Relaxed crystal structures

DyAuSi (P63mc), relaxed in r2SCAN:
{"group": "P6_3mc", "cell": {"a": 4.255, "c": 7.823}, "sites": [["Dy", "2a", 0, 0, 0], ["Au", "2b", "1/3", "2/3", 0.2619], ["Si", "2b", "1/3", "2/3", 0.7345]]}

DyMgPd2 (Fm-3m), relaxed in r2SCAN:
{"group": "Fm-3m", "cell": {"a": 6.699}, "sites": [["Dy", "4a", 0, 0, 0], ["Mg", "4b", 0.5, 0.5, 0.5], ["Pd", "8c", 0.25, 0.25, 0.25]]}

Dy4MgSb5 (I4/m), relaxed in r2SCAN:
{"group": "I4/m", "cell": {"a": 9.749, "c": 6.16}, "sites": [["Mg", "2a", 0, 0, 0], ["Dy", "8h", 0.2008, 0.4012, 0], ["Sb", "2b", 0, 0, 0.5], ["Sb", "8h", 0.2974, 0.1003, 0]]}

Dy2SiTe (R-3m), relaxed in r2SCAN:
{"group": "R-3m", "cell": {"a": 4.218, "c": 21.262}, "sites": [["Si", "3a", 0, 0, 0], ["Te", "3b", 0, 0, 0.5], ["Dy", "6c", 0, 0, 0.2606]]}

Dy2SiTe (Fd-3m), relaxed in r2SCAN:
{"group": "Fd-3m", "origin": 2, "cell": {"a": 12.05}, "sites": [["Dy", "32e", 0.2394, 0.2394, 0.2394], ["Si", "16c", 0, 0, 0], ["Te", "16d", 0.5, 0.5, 0.5]]}

Dy2SiTe (I41/amd), relaxed in r2SCAN:
{"group": "I4_1/amd", "origin": 1, "cell": {"a": 6.003, "c": 12.084}, "sites": [["Si", "4a", 0, 0, 0], ["Te", "4b", 0, 0, 0.5], ["Dy", "8e", 0, 0, 0.236]]}

Dy2SiTe (P63/mmc), relaxed in r2SCAN:
{"group": "P6_3/mmc", "cell": {"a": 4.215, "c": 14.304}, "sites": [["Si", "2a", 0, 0, 0], ["Te", "2d", "1/3", "2/3", 0.75], ["Dy", "4f", "1/3", "2/3", 0.1077]]}

Dy4MgBi5 (P-3m1), relaxed in r2SCAN:
{"group": "P-3m1", "cell": {"a": 4.408, "c": 18.294}, "sites": [["Mg", "1a", 0, 0, 0], ["Bi", "2d", "1/3", "2/3", 0.0948], ["Dy", "2c", 0, 0, 0.1966], ["Bi", "2d", "2/3", "1/3", 0.2988], ["Dy", "2d", "1/3", "2/3", 0.3991], ["Bi", "1b", 0, 0, 0.5]]}

Dy4MgBi5 (P3m1), relaxed in r2SCAN:
{"group": "P3m1", "cell": {"a": 4.452, "c": 18.764}, "sites": [["Mg", "1b", "1/3", "2/3", 0.9546], ["Bi", "1b", "1/3", "2/3", 0.1045], ["Dy", "1a", 0, 0, 0.2017], ["Bi", "1c", "2/3", "1/3", 0.3013], ["Dy", "1b", "1/3", "2/3", 0.3981], ["Bi", "1a", 0, 0, 0.4956], ["Dy", "1c", "2/3", "1/3", 0.5931], ["Bi", "1b", "1/3", "2/3", 0.6895], ["Dy", "1a", 0, 0, 0.7885], ["Bi", "1c", "2/3", "1/3", 0.8847]]}

Dy4MgBi5 (R-3m), relaxed in r2SCAN:
{"group": "R-3m", "cell": {"a": 4.428, "c": 54.423}, "sites": [["Mg", "3a", 0, 0, 0], ["Bi", "6c", 0, 0, 0.698], ["Dy", "6c", 0, 0, 0.3983], ["Bi", "6c", 0, 0, 0.0993], ["Dy", "6c", 0, 0, 0.7996], ["Bi", "3b", 0, 0, 0.5]]}

Dy4MgBi5 (R-3m), relaxed in r2SCAN:
{"group": "R-3m", "cell": {"a": 4.396, "c": 55.738}, "sites": [["Mg", "3a", 0, 0, 0], ["Bi", "6c", 0, 0, 0.3645], ["Dy", "6c", 0, 0, 0.0643], ["Bi", "6c", 0, 0, 0.7661], ["Dy", "6c", 0, 0, 0.1337], ["Bi", "3b", 0, 0, 0.5]]}

Dy3MgBi4 (R3m), relaxed in r2SCAN:
{"group": "R3m", "cell": {"a": 4.497, "c": 83.9}, "sites": [["Mg", "3a", 0, 0, 0], ["Bi", "3a", 0, 0, 0.3531], ["Dy", "3a", 0, 0, 0.0416], ["Bi", "3a", 0, 0, 0.7288], ["Dy", "3a", 0, 0, 0.4172], ["Bi", "3a", 0, 0, 0.105], ["Dy", "3a", 0, 0, 0.7932], ["Bi", "3a", 0, 0, 0.4812], ["Dy", "3a", 0, 0, 0.1693], ["Bi", "3a", 0, 0, 0.8575], ["Dy", "3a", 0, 0, 0.5455], ["Bi", "3a", 0, 0, 0.2337], ["Dy", "3a", 0, 0, 0.9217], ["Bi", "3a", 0, 0, 0.6109], ["Mg", "3a", 0, 0, 0.9624], ["Bi", "3a", 0, 0, 0.3153]]}

Dy2SiPo (R-3m), relaxed in r2SCAN:
{"group": "R-3m", "cell": {"a": 4.257, "c": 21.689}, "sites": [["Si", "3a", 0, 0, 0], ["Po", "3b", 0, 0, 0.5], ["Dy", "6c", 0, 0, 0.2629]]}

Dy2SiTe (R-3m), relaxed in PBEsol:
{"group": "R-3m", "cell": {"a": 4.15, "c": 20.953}, "sites": [["Si", "3a", 0, 0, 0], ["Te", "3b", 0, 0, 0.5], ["Dy", "6c", 0, 0, 0.2594]]}

Dy2SiTe (R3m), relaxed in PBEsol:
{"group": "R3m", "cell": {"a": 4.145, "c": 83.743}, "sites": [["Si", "3a", 0, 0, 0], ["Dy", "3a", 0, 0, 0.6862], ["Si", "3a", 0, 0, 0.3723], ["Dy", "3a", 0, 0, 0.0569], ["Te", "3a", 0, 0, 0.7472], ["Dy", "3a", 0, 0, 0.436], ["Te", "3a", 0, 0, 0.1247], ["Dy", "3a", 0, 0, 0.815], ["Si", "3a", 0, 0, 0.4995], ["Dy", "3a", 0, 0, 0.1847], ["Te", "3a", 0, 0, 0.8746], ["Dy", "3a", 0, 0, 0.5646], ["Si", "3a", 0, 0, 0.2496], ["Dy", "3a", 0, 0, 0.9348], ["Te", "3a", 0, 0, 0.6247], ["Dy", "3a", 0, 0, 0.3145]]}

Dy2SiTe (C2/m), relaxed in PBEsol:
{"group": "C2/m", "cell": {"a": 18.192, "b": 4.138, "c": 8.5, "beta": 102.78}, "sites": [["Si", "2a", 0, 0, 0], ["Si", "4i", 0.671, 0, 0.8398], ["Te", "2c", 0, 0, 0.5], ["Te", "4i", 0.6622, 0, 0.34], ["Dy", "4i", 0.5095, 0, 0.7755], ["Dy", "4i", 0.1653, 0, 0.0713], ["Dy", "4i", 0.169, 0, 0.6139]]}

Dy2SiTe (Pm), relaxed in PBEsol:
{"group": "Pm", "cell": {"a": 14.545, "b": 4.147, "c": 7.289, "beta": 109}, "sites": [["Si", "1a", 0, 0, 0], ["Si", "1b", -0.0069, 0.5, 0.4957], ["Si", "1a", 0.2348, 0, 0.4895], ["Si", "1b", 0.4906, 0.5, 0.4953], ["Te", "1b", 0.2422, 0.5, -0.0057], ["Te", "1a", 0.4837, 0, -0.0088], ["Te", "1a", 0.749, 0, 0.4999], ["Te", "1b", 0.7402, 0.5, -0.0037], ["Dy", "1b", 0.1142, 0.5, 0.2513], ["Dy", "1a", 0.1094, 0, 0.7284], ["Dy", "1a", 0.3656, 0, 0.2737], ["Dy", "1b", 0.3542, 0.5, 0.7091], ["Dy", "1b", 0.6087, 0.5, 0.2608], ["Dy", "1a", 0.6044, 0, 0.723], ["Dy", "1a", 0.8867, 0, 0.2533], ["Dy", "1b", 0.8883, 0.5, 0.7632]]}

Dy2SiTe (Pm), relaxed in r2SCAN:
{"group": "Pm", "cell": {"a": 14.786, "b": 4.216, "c": 7.403, "beta": 109.03}, "sites": [["Si", "1a", 0, 0, 0], ["Si", "1b", -0.0066, 0.5, 0.4963], ["Si", "1a", 0.2374, 0, 0.4913], ["Si", "1b", 0.4919, 0.5, 0.4969], ["Te", "1b", 0.2439, 0.5, -0.0047], ["Te", "1a", 0.4855, 0, -0.0061], ["Te", "1a", 0.7482, 0, 0.5003], ["Te", "1b", 0.7401, 0.5, -0.0026], ["Dy", "1b", 0.1145, 0.5, 0.2533], ["Dy", "1a", 0.109, 0, 0.7258], ["Dy", "1a", 0.3663, 0, 0.278], ["Dy", "1b", 0.3532, 0.5, 0.7059], ["Dy", "1b", 0.6086, 0.5, 0.2639], ["Dy", "1a", 0.604, 0, 0.7229], ["Dy", "1a", 0.8899, 0, 0.255], ["Dy", "1b", 0.892, 0.5, 0.7664]]}
